Relaxed structures from a DFT study of star-C4 adsorbed on Si-terminated CoSi2(111)

They can include metastable forms and reference structures, such as a clean host or a free molecule. Learned potentials proposed many of the starting structures, and made any amorphous part.

A slab (C4Co36Si72), relaxed in rev-vdW-DF2 with the first 54 atoms held:
112
Lattice="11.3475 0 0 -5.6737 9.8272 0 0 0 25" pbc="T T F"
Si 0 2.184 6
Si 3.783 2.184 6
Si 7.565 2.184 6
Si -1.891 5.46 6
Si 1.891 5.46 6
Si 5.674 5.46 6
Si -3.782 8.735 6
Si 0 8.735 6
Si 3.783 8.735 6
Co 1.891 1.092 6.772
Co 5.674 1.092 6.772
Co 9.456 1.092 6.772
Co 0 4.368 6.772
Co 3.783 4.368 6.772
Co 7.565 4.368 6.772
Co -1.891 7.643 6.772
Co 1.891 7.643 6.772
Co 5.674 7.643 6.772
Si 0 0 7.544
Si 3.783 0 7.544
Si 7.565 0 7.544
Si -1.891 3.276 7.544
Si 1.891 3.276 7.544
Si 5.674 3.276 7.544
Si -3.783 6.552 7.544
Si 0 6.552 7.544
Si 3.783 6.552 7.544
Si 1.891 1.092 9.088
Si 5.674 1.092 9.088
Si 9.456 1.092 9.088
Si 0 4.368 9.088
Si 3.783 4.368 9.088
Si 7.565 4.368 9.088
Si -1.891 7.643 9.088
Si 1.891 7.643 9.088
Si 5.674 7.643 9.088
Co 0 0 9.861
Co 3.783 0 9.861
Co 7.565 0 9.861
Co -1.891 3.276 9.861
Co 1.891 3.276 9.861
Co 5.674 3.276 9.861
Co -3.783 6.552 9.861
Co 0 6.552 9.861
Co 3.783 6.552 9.861
Si 0 2.184 10.633
Si 3.783 2.184 10.633
Si 7.565 2.184 10.633
Si -1.891 5.46 10.633
Si 1.891 5.46 10.633
Si 5.674 5.46 10.633
Si -3.782 8.735 10.633
Si 0 8.735 10.633
Si 3.783 8.735 10.633
Si 3.809 0.004 12.177
Si 1.919 3.251 12.178
Si 5.678 3.261 12.176
Si 9.467 3.252 12.192
Si 0.036 6.537 12.193
Si 3.804 6.53 12.185
Si -3.765 6.554 12.192
Si -5.646 9.818 12.185
Si 1.905 9.818 12.184
Co 0.022 2.167 12.946
Co -1.87 5.448 12.913
Co 5.689 5.447 12.946
Co 0.022 8.729 12.943
Co 3.801 8.723 12.917
Co 3.799 2.174 12.994
Co 7.557 2.168 12.957
Co 1.926 5.426 12.96
Co -3.753 8.749 12.957
Si 9.459 1.083 13.702
Si 0.013 4.355 13.69
Si 7.581 4.361 13.688
Si -1.873 7.634 13.688
Si 1.91 7.624 13.704
Si 5.695 7.644 13.704
Si 1.897 1.093 13.767
Si 5.683 1.071 13.767
Si 3.812 4.362 13.769
Si -0.013 2.151 15.243
Si 3.791 2.18 15.242
Si -1.881 5.455 15.213
Si 5.671 5.485 15.243
Si 0.039 8.727 15.241
Si 3.79 8.729 15.206
Si 7.535 2.169 15.267
Si 1.929 5.424 15.272
Si -3.764 8.768 15.269
Co 9.437 1.089 16.009
Co -0.009 4.367 15.989
Co 7.588 4.375 15.986
Co -1.88 7.622 15.987
Co 1.906 7.615 16.011
Co 5.696 7.658 16.012
Co 5.673 1.037 16.207
Co 1.856 1.116 16.203
Co 3.842 4.386 16.203
Si -1.89 3.274 16.641
Si -3.773 6.549 16.644
Si 0.004 6.542 16.644
Si 3.814 6.629 16.692
Si 1.949 9.76 16.682
Si 5.595 9.806 16.688
Si 1.709 3.325 16.85
Si 5.828 3.414 16.857
Si -1.844 9.631 16.856
C 2.909 1.133 17.749
C 5.136 1.953 17.749
C 3.311 3.47 17.75
C 3.786 2.186 18.163

A slab (C4Co36Si72), relaxed in rev-vdW-DF2 with the first 54 atoms held:
112
Lattice="11.3475 0 0 -5.6737 9.8272 0 0 0 25" pbc="T T F"
Si 0 2.184 6
Si 3.783 2.184 6
Si 7.565 2.184 6
Si -1.891 5.46 6
Si 1.891 5.46 6
Si 5.674 5.46 6
Si -3.782 8.735 6
Si 0 8.735 6
Si 3.783 8.735 6
Co 1.891 1.092 6.772
Co 5.674 1.092 6.772
Co 9.456 1.092 6.772
Co 0 4.368 6.772
Co 3.783 4.368 6.772
Co 7.565 4.368 6.772
Co -1.891 7.643 6.772
Co 1.891 7.643 6.772
Co 5.674 7.643 6.772
Si 0 0 7.544
Si 3.783 0 7.544
Si 7.565 0 7.544
Si -1.891 3.276 7.544
Si 1.891 3.276 7.544
Si 5.674 3.276 7.544
Si -3.783 6.552 7.544
Si 0 6.552 7.544
Si 3.783 6.552 7.544
Si 1.891 1.092 9.088
Si 5.674 1.092 9.088
Si 9.456 1.092 9.088
Si 0 4.368 9.088
Si 3.783 4.368 9.088
Si 7.565 4.368 9.088
Si -1.891 7.643 9.088
Si 1.891 7.643 9.088
Si 5.674 7.643 9.088
Co 0 0 9.861
Co 3.783 0 9.861
Co 7.565 0 9.861
Co -1.891 3.276 9.861
Co 1.891 3.276 9.861
Co 5.674 3.276 9.861
Co -3.783 6.552 9.861
Co 0 6.552 9.861
Co 3.783 6.552 9.861
Si 0 2.184 10.633
Si 3.783 2.184 10.633
Si 7.565 2.184 10.633
Si -1.891 5.46 10.633
Si 1.891 5.46 10.633
Si 5.674 5.46 10.633
Si -3.782 8.735 10.633
Si 0 8.735 10.633
Si 3.783 8.735 10.633
Si 3.794 0.019 12.179
Si 9.481 3.215 12.192
Si 1.864 3.302 12.175
Si 5.675 3.256 12.177
Si -3.743 6.533 12.191
Si 3.807 6.537 12.189
Si 0.037 6.586 12.193
Si -5.648 9.801 12.187
Si 1.913 9.806 12.178
Co 7.561 2.15 12.938
Co 3.731 2.225 12.921
Co -1.827 5.415 12.892
Co 5.701 5.43 12.94
Co 3.802 8.714 12.93
Co 0.021 2.138 12.986
Co 1.902 5.492 12.964
Co -3.749 8.731 12.961
Co 0.008 8.776 12.978
Si 5.627 1.135 13.723
Si 9.454 1.06 13.74
Si 0.051 4.332 13.727
Si 7.609 4.349 13.674
Si 3.792 4.417 13.741
Si -1.861 7.603 13.668
Si 5.687 7.612 13.707
Si 1.899 1.059 13.769
Si 1.891 7.68 13.765
Si 3.664 2.303 15.141
Si 7.551 2.129 15.208
Si -1.776 5.356 15.175
Si 3.831 8.695 15.231
Si 0.046 2.078 15.307
Si 5.725 5.378 15.268
Si 1.932 5.523 15.274
Si -3.756 8.713 15.253
Si -0.004 8.844 15.3
Co -1.807 7.448 15.942
Co 5.474 1.321 16.049
Co 7.74 4.33 15.957
Co 5.722 7.598 16.004
Co 9.39 1.016 16.068
Co 0.083 4.305 16.056
Co 3.768 4.37 16.135
Co 1.872 7.78 16.107
Co 2.034 1.068 16.238
Si 7.596 6.48 16.567
Si -1.779 3.194 16.689
Si 0.09 6.483 16.689
Si 3.755 6.598 16.688
Si 5.663 9.794 16.724
Si 1.894 3.273 16.758
Si 7.376 0.142 17.026
Si -2.035 9.197 16.99
C 4.763 3.211 17.247
C 3.63 1.061 17.411
Si 6.608 3.213 17.375
C 4.724 1.859 17.802
C 6.198 1.416 17.898

A slab (C4Co36Si72), relaxed in rev-vdW-DF2 with the first 54 atoms held:
112
Lattice="11.3475 0 0 -5.6737 9.8272 0 0 0 25" pbc="T T F"
Si 0 2.184 6
Si 3.783 2.184 6
Si 7.565 2.184 6
Si -1.891 5.46 6
Si 1.891 5.46 6
Si 5.674 5.46 6
Si -3.782 8.735 6
Si 0 8.735 6
Si 3.783 8.735 6
Co 1.891 1.092 6.772
Co 5.674 1.092 6.772
Co 9.456 1.092 6.772
Co 0 4.368 6.772
Co 3.783 4.368 6.772
Co 7.565 4.368 6.772
Co -1.891 7.643 6.772
Co 1.891 7.643 6.772
Co 5.674 7.643 6.772
Si 0 0 7.544
Si 3.783 0 7.544
Si 7.565 0 7.544
Si -1.891 3.276 7.544
Si 1.891 3.276 7.544
Si 5.674 3.276 7.544
Si -3.783 6.552 7.544
Si 0 6.552 7.544
Si 3.783 6.552 7.544
Si 1.891 1.092 9.088
Si 5.674 1.092 9.088
Si 9.456 1.092 9.088
Si 0 4.368 9.088
Si 3.783 4.368 9.088
Si 7.565 4.368 9.088
Si -1.891 7.643 9.088
Si 1.891 7.643 9.088
Si 5.674 7.643 9.088
Co 0 0 9.861
Co 3.783 0 9.861
Co 7.565 0 9.861
Co -1.891 3.276 9.861
Co 1.891 3.276 9.861
Co 5.674 3.276 9.861
Co -3.783 6.552 9.861
Co 0 6.552 9.861
Co 3.783 6.552 9.861
Si 0 2.184 10.633
Si 3.783 2.184 10.633
Si 7.565 2.184 10.633
Si -1.891 5.46 10.633
Si 1.891 5.46 10.633
Si 5.674 5.46 10.633
Si -3.782 8.735 10.633
Si 0 8.735 10.633
Si 3.783 8.735 10.633
Si 7.581 0.006 12.176
Si 1.933 3.228 12.193
Si -1.824 3.284 12.176
Si 5.716 3.256 12.182
Si 3.782 6.525 12.193
Si 7.564 6.539 12.184
Si -0.03 6.555 12.187
Si -5.662 9.812 12.188
Si -1.886 9.816 12.178
Co 7.653 2.206 12.919
Co 1.856 5.426 12.895
Co -3.78 8.727 12.93
Co 3.777 8.725 12.935
Co 0.004 8.756 12.939
Co 0.054 2.158 12.963
Co 3.842 2.156 12.982
Co 5.683 5.431 12.964
Co -1.911 5.461 12.989
Si 5.758 1.11 13.727
Si 9.516 1.058 13.737
Si -0.03 4.341 13.727
Si 3.758 4.361 13.672
Si 1.88 7.617 13.674
Si 5.663 7.646 13.702
Si -1.894 7.66 13.742
Si 1.948 1.071 13.766
Si 7.556 4.374 13.771
Si 7.742 2.22 15.141
Si 1.767 5.406 15.175
Si -3.823 8.707 15.227
Si -0.025 8.77 15.207
Si 0.056 2.111 15.271
Si 3.897 2.128 15.302
Si 5.659 5.438 15.255
Si -1.987 5.47 15.309
Si 3.707 8.724 15.26
Co 3.588 4.384 15.946
Co 1.786 7.505 15.958
Co 5.628 7.617 16
Co 2.041 1.028 16.11
Co 5.987 1.144 16.051
Co 9.486 1.099 16.132
Co -0.075 4.324 16.055
Co -1.909 7.737 16.073
Co 7.493 4.252 16.241
Si 3.718 6.556 16.564
Si 1.798 3.223 16.693
Si -0.115 6.491 16.698
Si 7.553 6.57 16.724
Si -5.607 9.822 16.684
Si -1.876 3.268 16.757
Si 4.019 0.087 17.035
Si 5.219 3.71 16.994
C 7.981 0.815 17.237
C 6.689 2.871 17.411
Si 1.383 9.044 17.374
C 6.832 1.523 17.8
C 5.71 0.473 17.904
